Relaxed structures from a DFT study of these cases:
- the reaction YCl3* + TMEDA(g) → YCl3(TMEDA)* (TMEDA = tetramethylethylenediamine) at a top Y atom (originally bonded to 5 O) on bare bixbyite Y2O3(111)
- the reaction YCl3(TMEDA)* + 3 H* (on O) → Y vacancy holding 3 H + YCl3(TMEDA)(g) (TMEDA = tetramethylethylenediamine) at a top Y atom (originally bonded to 5 O) on bare bixbyite Y2O3(111)
- the reaction Y* + 3 HCl(g) + TMEDA(g) → Y vacancy holding 3 H + YCl3(TMEDA)(g) (TMEDA = tetramethylethylenediamine) at a top Y atom (originally bonded to 5 O) on bare bixbyite Y2O3(111)
- the etch reaction 1/2 Y2O3(s) + 3 HCl(g) + TMEDA(g) → YCl3(TMEDA)(g) + 1.5 H2O(g) (TMEDA = tetramethylethylenediamine) of bulk Y2O3 (Ia-3)
- a top Y atom (originally bonded to 5 O) carrying 3 Cl (the surface has 3 H on its O atoms) on bare bixbyite Y2O3(111)
- a top Y atom (originally bonded to 5 O) carrying 3 Cl and 1 TMEDA (the surface has 3 H on its O atoms; TMEDA = tetramethylethylenediamine) on bare bixbyite Y2O3(111)

They can include metastable forms and reference structures, such as a clean host or a free molecule. Learned potentials proposed many of the starting structures, and made any amorphous part.

A slab (C6Cl3H19N2O72Y48), relaxed in r2SCAN+rVV10 with the first 40 atoms held:
150
Lattice="14.9658 0 0 -7.4829 12.9608 0 0 0 27.5" pbc="T T F"
O -0.028 6.558 6
O -1.793 9.699 6
O 1.81 9.658 6
O 3.585 6.307 6.317
O -3.818 6.697 6.316
O 0.222 12.912 6.317
O 9.199 3.11 6.449
O 7.665 6.412 6.45
O 10.955 0.029 6.457
O 5.573 3.434 6.451
O 2.027 3.454 6.459
O 9.457 9.473 6.458
Y -0.003 8.639 6.75
Y 7.278 2.026 6.811
Y 9.565 5.29 6.811
Y 5.596 5.64 6.811
Y -1.866 5.791 6.893
Y 3.394 8.45 6.894
Y -1.538 11.675 6.894
Y 11.103 2.109 7.04
Y 3.754 2.286 7.041
Y 1.62 5.534 7.039
Y 7.582 8.562 7.041
Y -3.504 8.785 7.039
Y 1.873 11.597 7.039
Y 0.318 2.337 7.259
Y -5.621 11.512 7.259
Y 5.294 12.068 7.259
O 1.976 0.774 7.368
O 13.301 1.325 7.368
O 7.161 10.857 7.368
O 5.379 0.816 7.641
O 11.563 4.25 7.64
O 5.496 7.889 7.642
O -0.355 4.382 7.806
O 3.86 10.463 7.805
O -3.515 11.071 7.805
O -1.696 7.598 8.076
O 1.743 7.694 8.076
O -0.058 10.624 8.076
O 7.564 2.277 8.978
O 5.688 5.279 8.959
O 9.204 5.396 8.986
O 11.009 1.906 9.221
O 3.606 2.486 9.193
O 7.817 8.556 9.207
O 1.979 5.15 9.342
O -4.069 8.654 9.37
O -5.808 11.657 9.437
O 2.048 12.128 9.37
O 0.259 2.096 9.455
O 5.537 12.136 9.453
Y 2.141 0.883 9.796
Y 5.609 1.324 9.829
Y 11.005 4.185 9.836
Y 5.864 7.415 9.79
Y 7.209 10.647 9.827
Y 13.091 1.373 9.91
Y -0.003 4.331 9.992
Y 7.48 4.303 10.025
Y -3.725 10.8 10.005
Y 3.721 10.777 9.982
Y 9.114 1.18 10.23
Y 3.926 4.492 10.153
Y 1.81 7.291 10.204
Y -2.154 7.761 10.214
Y 9.367 7.288 10.26
Y 0.277 10.926 10.252
O -0.275 6.523 10.584
O 5.48 9.425 10.648
O -1.724 9.949 10.61
O 4.035 0.006 10.668
O -2.01 3.485 10.711
O 1.997 9.485 10.669
O 3.939 6.759 10.772
O 7.197 0.07 10.867
O 11.294 6.179 10.884
O 5.682 3.269 10.964
O 9.286 3.365 11.07
O 7.386 6.321 11.093
O 1.659 1.044 11.927
O 7.553 10.866 12.025
O 13.057 0.911 12.128
O 0.335 4.247 12.232
O -4.006 10.587 12.195
O 3.84 11.114 12.169
O 3.348 4.395 12.32
O 9.605 0.855 12.385
O 9.408 7.822 12.423
O -1.933 7.83 12.541
O 0.244 10.695 12.613
O 1.654 7.373 12.743
Y -0.323 6.34 12.763
Y 5.613 9.932 12.81
Y -1.509 3.139 12.939
Y 3.798 6.536 12.929
Y 2.211 9.653 12.944
Y -1.921 10.056 12.855
Y -3.944 12.848 12.965
Y 1.879 2.859 13.114
Y 5.325 3.384 13.118
Y 11.22 6.469 13.109
Y 0.056 0.034 13.18
Y 7.456 0.004 13.155
O 7.189 2.296 13.211
Y 9.187 2.955 13.249
Y 7.721 6.472 13.297
Y 9.21 9.938 13.272
Y 3.824 12.903 13.358
O 9.401 5.14 13.516
O -2.049 5.174 13.513
O 5.713 5.555 13.497
O 4.13 8.577 13.523
O -1.97 12.155 13.54
O 3.789 1.967 13.698
O 0.063 2.059 14.009
O -5.696 11.981 14.016
O 7.265 8.687 14.073
O 5.776 11.812 14.252
O 2.56 11.337 14.466
Cl 11.51 2.372 14.704
Cl -3.73 8.876 14.91
H 6.887 8.638 14.957
H 2.071 11.687 15.22
H 5.771 11.652 15.2
Cl 8.591 0.902 15.518
H 6.769 3.842 15.745
H 5.581 5.167 15.853
H 9.054 4.283 15.984
H 10.006 6.745 16.029
N 7.58 5.742 16.144
C 6.496 4.76 16.277
H -2.597 6.93 16.258
H 6.272 7.314 16.593
C 8.792 5.088 16.674
N 11.237 5.235 16.747
H -1.667 5.509 16.771
C 10 5.996 16.828
H 7.996 7.691 16.843
C 7.231 6.92 16.942
C -2.574 6.089 16.951
H 6.336 4.491 17.332
H 10.496 3.402 17.482
H 12.235 3.621 17.599
H 8.548 4.626 17.643
C 11.276 4.132 17.694
H 9.936 6.558 17.782
H -2.531 6.499 17.977
H 7.123 6.675 18.01
H 11.169 4.478 18.74

A slab (C6Cl3H19N2O72Y48), relaxed in r2SCAN+rVV10 with the first 40 atoms held:
150
Lattice="14.9658 0 0 -7.4829 12.9608 0 0 0 27.5" pbc="T T F"
O -0.028 6.558 6
O -1.793 9.699 6
O 1.81 9.658 6
O 3.585 6.307 6.317
O -3.818 6.697 6.316
O 0.222 12.912 6.317
O 9.199 3.11 6.449
O 7.665 6.412 6.45
O 10.955 0.029 6.457
O 5.573 3.434 6.451
O 2.027 3.454 6.459
O 9.457 9.473 6.458
Y -0.003 8.639 6.75
Y 7.278 2.026 6.811
Y 9.565 5.29 6.811
Y 5.596 5.64 6.811
Y -1.866 5.791 6.893
Y 3.394 8.45 6.894
Y -1.538 11.675 6.894
Y 11.103 2.109 7.04
Y 3.754 2.286 7.041
Y 1.62 5.534 7.039
Y 7.582 8.562 7.041
Y -3.504 8.785 7.039
Y 1.873 11.597 7.039
Y 0.318 2.337 7.259
Y -5.621 11.512 7.259
Y 5.294 12.068 7.259
O 1.976 0.774 7.368
O 13.301 1.325 7.368
O 7.161 10.857 7.368
O 5.379 0.816 7.641
O 11.563 4.25 7.64
O 5.496 7.889 7.642
O -0.355 4.382 7.806
O 3.86 10.463 7.805
O -3.515 11.071 7.805
O -1.696 7.598 8.076
O 1.743 7.694 8.076
O -0.058 10.624 8.076
O 7.564 2.277 8.978
O 5.688 5.28 8.959
O 9.204 5.396 8.986
O 11.009 1.906 9.221
O 3.606 2.486 9.193
O 7.817 8.556 9.208
O 1.979 5.15 9.342
O -4.069 8.654 9.37
O -5.808 11.657 9.437
O 2.048 12.128 9.37
O 0.26 2.096 9.455
O 5.537 12.136 9.454
Y 2.142 0.883 9.795
Y 5.609 1.324 9.829
Y 11.005 4.185 9.836
Y 5.865 7.415 9.79
Y 7.209 10.647 9.828
Y 13.092 1.373 9.909
Y -0.002 4.331 9.992
Y 7.481 4.303 10.026
Y -3.725 10.8 10.006
Y 3.721 10.777 9.982
Y 9.114 1.18 10.23
Y 3.927 4.492 10.152
Y 1.811 7.291 10.204
Y -2.154 7.761 10.214
Y 9.367 7.288 10.261
Y 0.277 10.926 10.252
O -0.274 6.524 10.584
O 5.48 9.426 10.648
O -1.724 9.95 10.61
O 4.035 0.006 10.667
O -2.009 3.485 10.71
O 1.998 9.485 10.67
O 3.94 6.759 10.772
O 7.197 0.07 10.867
O 11.294 6.179 10.884
O 5.683 3.269 10.964
O 9.286 3.365 11.071
O 7.385 6.322 11.093
O 1.659 1.044 11.927
O 7.553 10.867 12.025
O 13.057 0.911 12.127
O 0.336 4.248 12.23
O -4.005 10.588 12.195
O 3.839 11.115 12.169
O 3.349 4.395 12.319
O 9.605 0.855 12.385
O 9.409 7.823 12.424
O -1.933 7.83 12.541
O 0.245 10.696 12.614
O 1.655 7.372 12.745
Y -0.322 6.341 12.762
Y 5.613 9.933 12.811
Y -1.509 3.14 12.938
Y 3.8 6.535 12.929
Y 2.211 9.652 12.944
Y -1.921 10.056 12.855
Y -3.943 12.848 12.965
Y 1.88 2.859 13.113
Y 5.326 3.383 13.118
Y 11.22 6.469 13.109
Y 0.056 0.035 13.18
Y 7.457 0.004 13.155
O 7.189 2.296 13.212
Y 9.187 2.956 13.25
Y 7.721 6.474 13.298
Y 9.211 9.939 13.273
Y 3.824 12.904 13.357
O 9.399 5.141 13.519
O -2.048 5.174 13.512
O 5.714 5.553 13.501
O 4.131 8.577 13.522
O -1.97 12.155 13.54
O 3.789 1.967 13.698
O 0.063 2.06 14.009
O -5.695 11.982 14.017
O 7.265 8.689 14.072
O 5.775 11.814 14.253
O 2.56 11.337 14.466
Cl 11.512 2.373 14.702
Cl -3.728 8.877 14.911
H 6.891 8.639 14.958
H 2.072 11.687 15.22
H 5.77 11.657 15.201
Cl 8.596 0.906 15.518
H 6.74 3.899 15.782
H 5.577 5.244 15.882
H 9.039 4.304 15.984
H 10.024 6.756 16.034
N 7.588 5.785 16.156
H -2.579 6.912 16.242
C 6.487 4.826 16.307
H 6.314 7.383 16.614
C 8.793 5.111 16.678
N 11.242 5.226 16.732
H -1.659 5.479 16.738
C 10.015 6.001 16.828
H 8.049 7.731 16.837
C -2.558 6.067 16.93
C 7.271 6.974 16.952
H 6.328 4.573 17.365
H 10.486 3.4 17.467
H 12.228 3.596 17.564
H 8.548 4.649 17.647
C 11.277 4.119 17.673
H 9.965 6.558 17.786
H -2.501 6.471 17.958
H 7.174 6.737 18.023
H 11.187 4.461 18.721

A slab (C6Cl3H19N2O72Y48), relaxed in r2SCAN+rVV10 with the first 40 atoms held:
150
Lattice="14.9658 0 0 -7.4829 12.9608 0 0 0 27.5" pbc="T T F"
O -0.028 6.558 6
O -1.793 9.699 6
O 1.81 9.658 6
O 3.585 6.307 6.317
O -3.818 6.697 6.316
O 0.222 12.912 6.317
O 9.199 3.11 6.449
O 7.665 6.412 6.45
O 10.955 0.029 6.457
O 5.573 3.434 6.451
O 2.027 3.454 6.459
O 9.457 9.473 6.458
Y -0.003 8.639 6.75
Y 7.278 2.026 6.811
Y 9.565 5.29 6.811
Y 5.596 5.64 6.811
Y -1.866 5.791 6.893
Y 3.394 8.45 6.894
Y -1.538 11.675 6.894
Y 11.103 2.109 7.04
Y 3.754 2.286 7.041
Y 1.62 5.534 7.039
Y 7.582 8.562 7.041
Y -3.504 8.785 7.039
Y 1.873 11.597 7.039
Y 0.318 2.337 7.259
Y -5.621 11.512 7.259
Y 5.294 12.068 7.259
O 1.976 0.774 7.368
O 13.301 1.325 7.368
O 7.161 10.857 7.368
O 5.379 0.816 7.641
O 11.563 4.25 7.64
O 5.496 7.889 7.642
O -0.355 4.382 7.806
O 3.86 10.463 7.805
O -3.515 11.071 7.805
O -1.696 7.598 8.076
O 1.743 7.694 8.076
O -0.058 10.624 8.076
O 7.502 2.253 8.971
O 5.644 5.278 8.971
O 9.208 5.454 8.978
O 11.021 1.896 9.231
O 3.632 2.469 9.224
O 7.833 8.554 9.217
O 2.03 5.153 9.348
O 0.301 2.1 9.446
O -4.068 8.664 9.374
O -5.802 11.652 9.432
O 2.018 12.144 9.358
O 5.52 12.152 9.448
Y 2.133 0.88 9.804
Y 5.612 1.308 9.837
Y 5.849 7.443 9.792
Y 7.169 10.653 9.804
Y 13.105 1.401 9.893
Y 11.012 4.153 9.9
Y 0.026 4.335 9.988
Y 7.495 4.298 9.991
Y -3.757 10.788 9.996
Y 3.714 10.797 9.988
Y 3.942 4.477 10.206
Y 1.846 7.288 10.204
Y 9.397 7.273 10.249
Y -2.118 7.755 10.172
Y 0.298 10.958 10.217
Y 9.118 1.242 10.293
O -1.921 3.515 10.618
O -0.244 6.554 10.602
O 5.459 9.444 10.631
O -1.729 9.947 10.579
O 1.964 9.478 10.651
O -3.456 12.927 10.715
O -3.584 6.213 10.77
O 3.963 6.737 10.84
O 9.195 3.388 10.915
O 7.159 0.076 10.972
O 5.742 3.219 11.061
O 7.381 6.36 11.087
O 7.568 10.941 11.937
O 1.657 1.017 11.957
O 12.995 1.028 12.098
O 0.318 4.252 12.227
O 3.727 11.072 12.156
H 10.251 3.578 12.254
O -3.978 10.528 12.262
O 9.558 0.7 12.355
O 3.372 4.358 12.4
O 9.574 7.591 12.548
O 11.075 3.997 12.596
O -1.977 7.828 12.631
O 0.179 10.667 12.562
Y -1.886 9.988 12.735
Y -0.241 6.339 12.789
O 1.686 7.365 12.752
Y -1.673 3.222 12.918
Y 2.207 9.655 12.913
Y 5.611 9.971 12.917
Y -4.09 12.822 12.933
Y 11.343 6.174 12.963
Y 3.801 6.539 12.995
Y 1.801 2.839 13.134
Y 5.336 3.319 13.168
Y 7.553 6.686 13.224
Y 9.018 9.911 13.154
Y 0.278 12.873 13.163
Y 14.865 0.015 13.265
Y 3.915 12.887 13.294
O 5.717 5.486 13.642
O 4.046 8.594 13.567
O 3.769 1.892 13.736
O 7.242 8.684 13.716
O -1.826 5.266 13.787
O -1.994 12.087 13.847
O 7.19 2.191 13.886
O -0.043 2.093 14
O 5.701 11.841 14.031
O -5.744 11.894 14.017
O 2.128 11.603 14.302
H -1.972 12.386 14.763
Cl 9.202 5.331 14.988
Cl 11.155 1.981 15.148
Y 8.535 2.666 15.342
H 1.982 11.664 15.25
H 5.002 2.766 15.826
H 5.935 5.041 15.807
Cl 7.871 0.248 16.239
C 5.44 2.631 16.815
C 6.292 4.859 16.824
H 5.678 1.576 16.927
N 6.664 3.438 16.984
H 7.151 5.505 16.986
H 11.569 3.562 17.265
H 10.529 4.989 17.359
H 5.505 5.124 17.544
H 4.689 2.923 17.562
H 10.729 1.407 17.84
N 9.581 3.164 17.825
C 10.767 4.036 17.827
C 9.964 1.886 18.449
C 7.159 3.199 18.359
H 8.51 4.87 18.356
H 9.112 1.213 18.508
H 7.196 2.118 18.508
C 8.519 3.809 18.613
H 11.108 4.216 18.857
H 6.435 3.606 19.08
H 10.362 2.061 19.459
H 8.748 3.747 19.688

A slab (C6Cl3H19N2O72Y48), relaxed in r2SCAN+rVV10 with the first 40 atoms held:
150
Lattice="14.9658 0 0 -7.4829 12.9608 0 0 0 27.5" pbc="T T F"
O -0.028 6.558 6
O -1.793 9.699 6
O 1.81 9.658 6
O 3.585 6.307 6.317
O -3.818 6.697 6.316
O 0.222 12.912 6.317
O 9.199 3.11 6.449
O 7.665 6.412 6.45
O 10.955 0.029 6.457
O 5.573 3.434 6.451
O 2.027 3.454 6.459
O 9.457 9.473 6.458
Y -0.003 8.639 6.75
Y 7.278 2.026 6.811
Y 9.565 5.29 6.811
Y 5.596 5.64 6.811
Y -1.866 5.791 6.893
Y 3.394 8.45 6.894
Y -1.538 11.675 6.894
Y 11.103 2.109 7.04
Y 3.754 2.286 7.041
Y 1.62 5.534 7.039
Y 7.582 8.562 7.041
Y -3.504 8.785 7.039
Y 1.873 11.597 7.039
Y 0.318 2.337 7.259
Y -5.621 11.512 7.259
Y 5.294 12.068 7.259
O 1.976 0.774 7.368
O 13.301 1.325 7.368
O 7.161 10.857 7.368
O 5.379 0.816 7.641
O 11.563 4.25 7.64
O 5.496 7.889 7.642
O -0.355 4.382 7.806
O 3.86 10.463 7.805
O -3.515 11.071 7.805
O -1.696 7.598 8.076
O 1.743 7.694 8.076
O -0.058 10.624 8.076
O 7.519 2.277 8.974
O 5.685 5.277 8.978
O 9.212 5.459 8.966
O 11.025 1.887 9.206
O 3.642 2.476 9.216
O 7.819 8.569 9.217
O 2.042 12.154 9.347
O 1.99 5.141 9.352
O -4.041 8.661 9.37
O 5.527 12.154 9.447
O 0.261 2.094 9.455
O -5.807 11.664 9.452
Y 5.616 1.318 9.835
Y 10.988 4.165 9.821
Y 5.84 7.411 9.83
Y 7.177 10.659 9.806
Y 2.138 0.909 9.867
Y 13.093 1.39 9.876
Y -0.01 4.334 9.995
Y -3.745 10.804 10.01
Y 3.728 10.809 9.979
Y 7.534 4.311 10.051
Y 3.94 4.496 10.159
Y 1.825 7.285 10.223
Y 9.38 7.309 10.233
Y -2.098 7.752 10.188
Y 0.311 10.948 10.181
Y 9.122 1.258 10.274
O 2.012 9.512 10.601
O -1.713 9.933 10.576
O 12.948 3.481 10.704
O -0.283 6.5 10.665
O 5.467 9.433 10.656
O -3.449 12.957 10.716
O 11.363 6.178 10.82
O 7.181 0.06 10.913
O 9.29 3.404 10.927
O 3.922 6.728 10.851
O 5.801 3.201 11.102
O 7.422 6.368 11.119
O 1.685 1.098 12.013
O 7.491 11.002 11.969
O 13.019 0.942 12.128
O 0.283 4.174 12.196
O -3.985 10.564 12.246
O 3.803 11.078 12.2
O 9.55 0.644 12.315
O 3.398 4.307 12.272
O 9.59 7.839 12.419
O 0.244 10.628 12.515
O 1.605 7.488 12.56
O -1.925 7.844 12.765
Y 2.207 9.626 12.844
Y -1.892 10.071 12.751
Y -1.546 3.122 12.916
Y -0.184 6.24 12.894
Y 5.613 9.837 12.877
Y -3.674 6.434 12.952
Y -3.936 12.87 13.011
Y 3.612 6.464 13.096
Y 9.022 9.957 13.125
Y 0.175 12.716 13.094
Y 0.062 0.074 13.179
Y 5.233 3.466 13.152
Y 3.823 12.929 13.231
Y 1.849 3.014 13.319
Y 7.639 6.637 13.316
O 5.654 5.576 13.514
O -2.044 5.125 13.632
O 4.003 8.563 13.583
O -1.896 12.136 13.579
O 7.275 8.706 13.747
O 3.787 1.992 13.797
O 9.522 5.407 13.892
O -5.714 11.944 14.026
O -0.017 2.077 14.063
O 5.715 11.813 14.252
O 1.789 5.274 14.359
O 2.059 11.717 14.394
Cl 7.401 2.237 14.574
Cl 11.392 2.238 14.908
H 5.864 11.624 15.182
Y 9.342 3.99 15.314
H 1.723 5.358 15.314
H 2.043 11.563 15.341
H -2.239 4.924 15.866
H -3.626 6.823 15.933
Cl 7.532 5.606 16.281
H 8.444 0.834 16.897
C -2.582 4.693 16.878
C 10.866 6.523 16.87
H 9.823 6.837 16.867
H 10.208 0.971 17.007
H 12.529 3.628 17.04
N 10.957 5.058 17.003
C 9.269 1.209 17.503
H 7.035 2.604 17.643
H -1.991 5.253 17.617
N 9.134 2.666 17.651
H -3.562 7.018 17.69
H 11.149 2.653 18.181
C 7.839 2.936 18.298
C 10.436 4.676 18.336
H 9.24 0.713 18.484
C 10.239 3.178 18.48
H 7.708 4.001 18.468
H 9.487 5.197 18.478
H 11.13 5.028 19.114
H 7.773 2.396 19.254
H 10.064 2.936 19.54

A slab (C6Cl3H19N2O72Y48), relaxed in r2SCAN+rVV10 with the first 40 atoms held:
150
Lattice="14.9658 0 0 -7.4829 12.9608 0 0 0 27.5" pbc="T T F"
O -0.028 6.558 6
O -1.793 9.699 6
O 1.81 9.658 6
O 3.585 6.307 6.317
O -3.818 6.697 6.316
O 0.222 12.912 6.317
O 9.199 3.11 6.449
O 7.665 6.412 6.45
O 10.955 0.029 6.457
O 5.573 3.434 6.451
O 2.027 3.454 6.459
O 9.457 9.473 6.458
Y -0.003 8.639 6.75
Y 7.278 2.026 6.811
Y 9.565 5.29 6.811
Y 5.596 5.64 6.811
Y -1.866 5.791 6.893
Y 3.394 8.45 6.894
Y -1.538 11.675 6.894
Y 11.103 2.109 7.04
Y 3.754 2.286 7.041
Y 1.62 5.534 7.039
Y 7.582 8.562 7.041
Y -3.504 8.785 7.039
Y 1.873 11.597 7.039
Y 0.318 2.337 7.259
Y -5.621 11.512 7.259
Y 5.294 12.068 7.259
O 1.976 0.774 7.368
O 13.301 1.325 7.368
O 7.161 10.857 7.368
O 5.379 0.816 7.641
O 11.563 4.25 7.64
O 5.496 7.889 7.642
O -0.355 4.382 7.806
O 3.86 10.463 7.805
O -3.515 11.071 7.805
O -1.696 7.598 8.076
O 1.743 7.694 8.076
O -0.058 10.624 8.076
O 7.557 2.303 8.991
O 5.693 5.267 8.984
O 9.211 5.369 9.005
O 10.991 1.94 9.22
O 3.647 2.474 9.22
O 7.82 8.555 9.218
O 2 5.137 9.338
O 2.043 12.133 9.324
O -4.053 8.643 9.37
O -5.806 11.665 9.444
O 5.517 12.163 9.443
O 0.257 2.095 9.451
Y 5.602 1.303 9.84
Y 11.053 4.2 9.799
Y 5.825 7.447 9.843
Y 7.175 10.663 9.821
Y 2.123 0.904 9.894
Y 13.095 1.397 9.888
Y 0.007 4.333 9.994
Y 7.444 4.338 10.023
Y -3.76 10.798 10.005
Y 3.742 10.774 9.984
Y 9.113 1.136 10.202
Y 3.921 4.495 10.174
Y 1.824 7.282 10.223
Y -2.11 7.738 10.212
Y 0.304 10.903 10.175
Y 9.384 7.293 10.255
O -1.723 9.935 10.55
O -0.279 6.494 10.645
O 2.004 9.491 10.579
O -2.013 3.522 10.668
O 5.468 9.451 10.663
O -3.448 12.953 10.707
O 3.923 6.721 10.848
O 7.191 0.033 10.864
O 11.342 6.172 10.872
O 5.814 3.194 11.117
O 9.287 3.434 11.133
O 7.403 6.349 11.103
O 7.52 11.007 11.949
O 1.684 1.102 12.025
H 9.414 3.014 11.996
O 13 1.036 12.085
O 0.282 4.181 12.189
O -3.985 10.56 12.236
O 3.716 11.093 12.156
O 9.537 0.774 12.276
O 3.394 4.305 12.275
O 9.554 7.827 12.411
O 1.604 7.487 12.547
O 0.243 10.636 12.489
O -1.908 7.867 12.691
Y -1.887 10.101 12.72
Y 2.207 9.632 12.846
Y -1.549 3.144 12.92
Y -0.182 6.244 12.881
Y 5.607 9.961 12.976
Y -3.967 12.88 13.017
Y -3.665 6.524 13.076
Y 3.605 6.487 13.108
Y 9.015 9.968 13.117
Y 0.206 12.728 13.074
Y 5.209 3.467 13.175
Y 3.899 12.908 13.247
Y 14.928 0.025 13.289
Y 1.825 2.99 13.319
Y 7.594 6.676 13.292
O 5.65 5.577 13.534
O -1.882 12.167 13.54
O -2.044 5.164 13.644
O 3.992 8.578 13.579
O 3.775 1.996 13.815
O 7.271 8.718 13.758
O 9.451 5.436 13.981
O -5.702 11.936 14.037
O 5.669 11.883 14.038
O -0.05 2.102 14.073
O 2.027 11.742 14.347
O 1.78 5.294 14.352
Cl 7.421 2.253 14.563
Cl 11.225 2.363 14.735
H -3.872 9.638 14.803
H -1.68 8.709 15.234
H 1.726 5.361 15.309
H 2.045 11.635 15.301
Y 9.232 4.049 15.392
H 9.656 8.755 15.436
N -3.494 7.716 15.605
C -4.247 8.975 15.591
H -2.902 5.212 15.901
H -1.507 7.079 15.873
C -2.096 7.994 15.944
H 9.839 6.665 16.345
Cl 7.395 5.422 16.514
H -4.159 9.524 16.538
C 10.873 6.865 16.645
C 11.638 5.563 16.853
H 12.299 3.087 16.977
H -2.002 8.414 16.957
N 10.772 4.491 17.399
H -2.488 5.724 17.545
H -4.143 7.427 17.591
C 11.642 3.364 17.796
H 11.029 2.502 18.063
H 9.355 5.737 18.373
C 10.062 4.948 18.61
H 12.246 3.649 18.666
H 9.499 4.111 19.024
H 10.781 5.295 19.364

A slab (C6Cl3H19N2O72Y48), relaxed in r2SCAN+rVV10 with the first 40 atoms held:
150
Lattice="14.9658 0 0 -7.4829 12.9608 0 0 0 27.5" pbc="T T F"
O -0.028 6.558 6
O -1.793 9.699 6
O 1.81 9.658 6
O 3.585 6.307 6.317
O -3.818 6.697 6.316
O 0.222 12.912 6.317
O 9.199 3.11 6.449
O 7.665 6.412 6.45
O 10.955 0.029 6.457
O 5.573 3.434 6.451
O 2.027 3.454 6.459
O 9.457 9.473 6.458
Y -0.003 8.639 6.75
Y 7.278 2.026 6.811
Y 9.565 5.29 6.811
Y 5.596 5.64 6.811
Y -1.866 5.791 6.893
Y 3.394 8.45 6.894
Y -1.538 11.675 6.894
Y 11.103 2.109 7.04
Y 3.754 2.286 7.041
Y 1.62 5.534 7.039
Y 7.582 8.562 7.041
Y -3.504 8.785 7.039
Y 1.873 11.597 7.039
Y 0.318 2.337 7.259
Y -5.621 11.512 7.259
Y 5.294 12.068 7.259
O 1.976 0.774 7.368
O 13.301 1.325 7.368
O 7.161 10.857 7.368
O 5.379 0.816 7.641
O 11.563 4.25 7.64
O 5.496 7.889 7.642
O -0.355 4.382 7.806
O 3.86 10.463 7.805
O -3.515 11.071 7.805
O -1.696 7.598 8.076
O 1.743 7.694 8.076
O -0.058 10.624 8.076
O 7.557 2.303 8.991
O 5.694 5.267 8.984
O 9.211 5.369 9.005
O 10.991 1.941 9.22
O 3.647 2.474 9.22
O 7.82 8.556 9.218
O 2 5.137 9.338
O 2.043 12.132 9.324
O -4.053 8.643 9.37
O -5.806 11.665 9.444
O 5.517 12.164 9.443
O 0.257 2.095 9.451
Y 5.602 1.303 9.84
Y 11.053 4.2 9.799
Y 5.825 7.447 9.843
Y 7.175 10.663 9.82
Y 2.123 0.904 9.894
Y 13.095 1.397 9.888
Y 0.007 4.333 9.994
Y 7.444 4.338 10.023
Y -3.76 10.798 10.005
Y 3.742 10.774 9.984
Y 9.113 1.136 10.202
Y 3.921 4.495 10.174
Y 1.824 7.283 10.223
Y -2.109 7.738 10.212
Y 0.304 10.903 10.175
Y 9.384 7.293 10.254
O -0.279 6.494 10.646
O 2.004 9.491 10.579
O -1.722 9.935 10.55
O -2.013 3.523 10.669
O 5.468 9.451 10.663
O -3.448 12.953 10.707
O 3.923 6.721 10.847
O 7.191 0.033 10.864
O 11.342 6.172 10.872
O 5.814 3.194 11.118
O 9.287 3.434 11.133
O 7.403 6.349 11.103
O 7.519 11.008 11.949
O 1.684 1.103 12.024
H 9.414 3.013 11.995
O 12.999 1.037 12.086
O 0.281 4.182 12.19
O -3.985 10.56 12.236
O 3.716 11.093 12.156
O 9.537 0.774 12.276
O 3.393 4.306 12.275
O 9.554 7.828 12.411
O 1.604 7.486 12.546
O 0.243 10.636 12.49
O -1.907 7.867 12.692
Y -1.887 10.101 12.721
Y 2.206 9.632 12.846
Y -1.55 3.145 12.921
Y -0.182 6.245 12.88
Y 5.607 9.961 12.976
Y -3.967 12.88 13.017
Y -3.664 6.527 13.076
Y 3.606 6.487 13.108
Y 9.014 9.969 13.115
Y 0.205 12.728 13.075
Y 5.209 3.468 13.175
Y 3.899 12.908 13.247
Y 14.927 0.025 13.288
Y 1.825 2.991 13.319
Y 7.595 6.676 13.291
O 5.65 5.577 13.533
O -1.882 12.166 13.541
O -2.044 5.166 13.646
O 3.992 8.579 13.58
O 3.776 1.997 13.815
O 7.272 8.719 13.758
O 9.452 5.438 13.981
O -5.703 11.936 14.036
O 5.669 11.883 14.038
O -0.049 2.103 14.073
O 2.027 11.742 14.347
O 1.783 5.294 14.351
Cl 7.422 2.254 14.562
Cl 11.225 2.362 14.738
H -3.893 9.661 14.811
H 1.727 5.363 15.308
H -1.705 8.76 15.25
H 2.046 11.636 15.302
Y 9.234 4.051 15.392
H 9.635 8.758 15.42
N -3.507 7.736 15.602
C -4.272 8.987 15.588
H -2.895 5.234 15.9
H -1.511 7.123 15.867
C -2.113 8.029 15.948
H 9.833 6.669 16.333
Cl 7.394 5.421 16.512
H -4.202 9.529 16.541
C 10.863 6.878 16.638
C 11.639 5.583 16.85
H 12.315 3.11 16.969
H -2.028 8.438 16.966
N 10.78 4.504 17.394
H -2.493 5.752 17.546
H -4.163 7.438 17.585
C 11.657 3.383 17.79
H 11.051 2.517 18.057
H 9.353 5.738 18.368
C 10.067 4.955 18.606
H 12.262 3.672 18.658
H 9.511 4.114 19.02
H 10.783 5.308 19.359

A molecule (C6Cl3H16N2Y), relaxed in r2SCAN+rVV10:
28
C6Cl3H16N2Y
Y -0.494 1.089 1.63
Cl 0.663 0.527 3.781
Cl -2.879 0.363 1.692
Cl -0.102 3.532 1.3
N -0.562 1.024 -0.896
C 0.628 1.665 -1.48
C -1.764 1.719 -1.392
C -0.639 -0.403 -1.26
C 0.534 -1.178 -0.701
N 0.631 -1.041 0.77
C -0.21 -2.067 1.425
C 2.03 -1.242 1.191
H 1.542 1.298 -1.012
H 0.571 2.735 -1.297
H 0.684 1.475 -2.56
H -2.653 1.241 -0.986
H -1.799 1.692 -2.489
H -1.735 2.756 -1.058
H -1.583 -0.788 -0.864
H -0.666 -0.52 -2.354
H 0.451 -2.235 -0.981
H 1.464 -0.811 -1.136
H -0.183 -1.915 2.504
H 0.166 -3.071 1.192
H -1.242 -1.981 1.088
H 2.087 -1.194 2.276
H 2.658 -0.454 0.774
H 2.402 -2.214 0.843
